Relaxed surfaces of CoRu3 (P63/mmc)

Miller indices refer to the conventional cell with roughly a = 5.3 Å, c = 4.2 Å. A slab's termination, or an adsorbate's site, needn't be the most stable one. Unless it was free, the lattice is the bulk crystal's, which may come from another functional.

A (0001) slab (8 Co and 24 Ru atoms), relaxed in RPBE:
32
Lattice="5.3569 0 0 0 9.2846 0 0 0 20.7685" pbc="T T F"
Ru 1.327 0.764 7.254
Ru 4.03 0.764 7.254
Co 0 3.094 7.298
Ru 2.678 3.108 7.253
Ru 1.352 5.406 7.254
Ru 4.005 5.406 7.254
Co 2.678 7.736 7.298
Ru 0 7.75 7.253
Co 2.678 1.547 9.332
Ru 0 1.583 9.316
Ru 1.307 3.849 9.314
Ru 4.05 3.849 9.314
Co 0 6.189 9.332
Ru 2.678 6.225 9.316
Ru 1.371 8.492 9.314
Ru 3.986 8.492 9.314
Co 0 3.096 11.436
Co 2.678 7.738 11.436
Ru 1.371 0.793 11.454
Ru 3.986 0.793 11.454
Ru 2.678 3.059 11.453
Ru 1.307 5.435 11.454
Ru 4.05 5.435 11.454
Ru 0 7.702 11.453
Ru 0 1.534 13.515
Co 2.678 1.549 13.471
Ru 1.352 3.879 13.514
Ru 4.005 3.879 13.514
Co 0 6.191 13.471
Ru 2.678 6.177 13.515
Ru 1.327 8.521 13.514
Ru 4.03 8.521 13.514

A (0001) slab with H added as an adsorbate (8 Co, 1 H and 24 Ru atoms), relaxed in RPBE with the first 16 atoms held:
33
Lattice="5.3569 0 0 0 9.2846 0 0 0 20.7685" pbc="T T F"
Ru 1.327 0.764 6.004
Ru 4.03 0.764 6.004
Co 0 3.094 6.048
Ru 2.678 3.108 6.003
Ru 1.352 5.406 6.004
Ru 4.005 5.406 6.004
Co 2.678 7.736 6.048
Ru 0 7.75 6.003
Co 2.678 1.547 8.082
Ru 0 1.583 8.066
Ru 1.307 3.849 8.064
Ru 4.05 3.849 8.064
Co 0 6.189 8.082
Ru 2.678 6.225 8.066
Ru 1.371 8.492 8.064
Ru 3.986 8.492 8.064
Ru 1.373 0.785 10.205
Ru 3.984 0.785 10.205
Co 0 3.094 10.192
Ru 2.678 3.051 10.203
Ru 1.304 5.426 10.205
Ru 4.053 5.426 10.205
Ru 0 7.692 10.209
Co 2.678 7.733 10.194
Co 2.678 1.553 12.219
Co 0 6.172 12.223
Ru 0 1.57 12.264
Ru 1.357 3.868 12.264
Ru 4 3.868 12.264
Ru 2.678 6.169 12.254
Ru 1.362 8.499 12.268
Ru 3.995 8.499 12.268
H 0 0 13.355

A (0001) slab with H added as an adsorbate (8 Co, 1 H and 24 Ru atoms), relaxed in RPBE with the first 16 atoms held:
33
Lattice="5.3569 0 0 0 9.2846 0 0 0 20.7685" pbc="T T F"
Ru 1.327 0.764 6.004
Ru 4.03 0.764 6.004
Co 0 3.094 6.048
Ru 2.678 3.108 6.003
Ru 1.352 5.406 6.004
Ru 4.005 5.406 6.004
Co 2.678 7.736 6.048
Ru 0 7.75 6.003
Co 2.678 1.547 8.082
Ru 0 1.583 8.066
Ru 1.307 3.849 8.064
Ru 4.05 3.849 8.064
Co 0 6.189 8.082
Ru 2.678 6.225 8.066
Ru 1.371 8.492 8.064
Ru 3.986 8.492 8.064
Ru 1.373 0.787 10.207
Ru 3.984 0.787 10.207
Ru 2.678 3.049 10.193
Co 0 3.099 10.196
Ru 1.309 5.425 10.205
Ru 4.048 5.425 10.205
Ru 0 7.695 10.207
Co 2.678 7.737 10.188
Co 2.678 1.547 12.222
Co 0 6.174 12.238
Ru 0 1.526 12.262
Ru 1.377 3.872 12.291
Ru 3.98 3.872 12.291
Ru 2.678 6.204 12.255
Ru 1.334 8.523 12.265
Ru 4.023 8.523 12.265
H 0 4.785 13.277

A (0001) slab with OH added as an adsorbate (8 Co, 1 H, 1 O and 24 Ru atoms), relaxed in RPBE with the first 16 atoms held:
34
Lattice="5.3569 0 0 0 9.2846 0 0 0 20.7685" pbc="T T F"
Ru 1.327 0.764 6.004
Ru 4.03 0.764 6.004
Co 0 3.094 6.048
Ru 2.678 3.108 6.003
Ru 1.352 5.406 6.004
Ru 4.005 5.406 6.004
Co 2.678 7.736 6.048
Ru 0 7.75 6.003
Co 2.678 1.547 8.082
Ru 0 1.583 8.066
Ru 1.307 3.849 8.064
Ru 4.05 3.849 8.064
Co 0 6.189 8.082
Ru 2.678 6.225 8.066
Ru 1.371 8.492 8.064
Ru 3.986 8.492 8.064
Ru 1.376 0.788 10.196
Ru 3.981 0.788 10.196
Co 0 3.088 10.203
Ru 2.678 3.051 10.201
Ru 1.307 5.427 10.199
Ru 4.05 5.427 10.199
Ru 0 7.692 10.198
Co 2.679 7.737 10.221
Co 2.678 1.585 12.212
Co 0 6.139 12.218
Ru 2.678 6.173 12.245
Ru 0 1.575 12.283
Ru 1.353 3.869 12.258
Ru 4.003 3.869 12.258
Ru 1.362 8.498 12.28
Ru 3.995 8.498 12.28
O 0 9.277 13.795
H 0 9.263 14.766

A (0001) slab with OH added as an adsorbate (8 Co, 1 H, 1 O and 24 Ru atoms), relaxed in RPBE with the first 16 atoms held:
34
Lattice="5.3569 0 0 0 9.2846 0 0 0 20.7685" pbc="T T F"
Ru 1.327 0.764 6.004
Ru 4.03 0.764 6.004
Co 0 3.094 6.048
Ru 2.678 3.108 6.003
Ru 1.352 5.406 6.004
Ru 4.005 5.406 6.004
Co 2.678 7.736 6.048
Ru 0 7.75 6.003
Co 2.678 1.547 8.082
Ru 0 1.583 8.066
Ru 1.307 3.849 8.064
Ru 4.05 3.849 8.064
Co 0 6.189 8.082
Ru 2.678 6.225 8.066
Ru 1.371 8.492 8.064
Ru 3.986 8.492 8.064
Ru 1.371 0.775 10.212
Ru 3.986 0.775 10.212
Co 0 3.093 10.202
Ru 2.678 3.051 10.197
Ru 1.316 5.434 10.205
Ru 4.041 5.434 10.205
Ru 0 7.707 10.21
Co 2.678 7.74 10.179
Co 2.678 1.586 12.215
Co 0 6.145 12.206
Ru 0 1.562 12.253
Ru 1.345 3.87 12.255
Ru 4.012 3.87 12.255
Ru 2.678 6.127 12.303
Ru 1.272 8.54 12.32
Ru 4.085 8.54 12.32
O 2.678 7.777 13.766
H 2.678 7.865 14.734

A (0001) slab with OH added as an adsorbate (8 Co, 1 H, 1 O and 24 Ru atoms), relaxed in RPBE with the first 16 atoms held:
34
Lattice="5.3569 0 0 0 9.2846 0 0 0 20.7685" pbc="T T F"
Ru 1.327 0.764 6.004
Ru 4.03 0.764 6.004
Co 0 3.094 6.048
Ru 2.678 3.108 6.003
Ru 1.352 5.406 6.004
Ru 4.005 5.406 6.004
Co 2.678 7.736 6.048
Ru 0 7.75 6.003
Co 2.678 1.547 8.082
Ru 0 1.583 8.066
Ru 1.307 3.849 8.064
Ru 4.05 3.849 8.064
Co 0 6.189 8.082
Ru 2.678 6.225 8.066
Ru 1.371 8.492 8.064
Ru 3.986 8.492 8.064
Ru 1.364 0.777 10.202
Ru 3.972 0.775 10.201
Ru 2.679 3.044 10.203
Co 5.348 3.088 10.207
Ru 1.307 5.437 10.204
Ru 4.044 5.427 10.197
Co 2.667 7.729 10.195
Ru 5.349 7.691 10.205
Co 2.658 1.517 12.222
Ru 5.337 1.519 12.248
Ru 1.273 3.824 12.213
Co 0.022 6.211 12.208
Ru 4.013 3.874 12.305
Ru 2.694 6.191 12.31
Ru 1.314 8.506 12.263
Ru 4.017 8.503 12.26
O 3.253 4.969 13.982
H 2.524 4.556 14.483
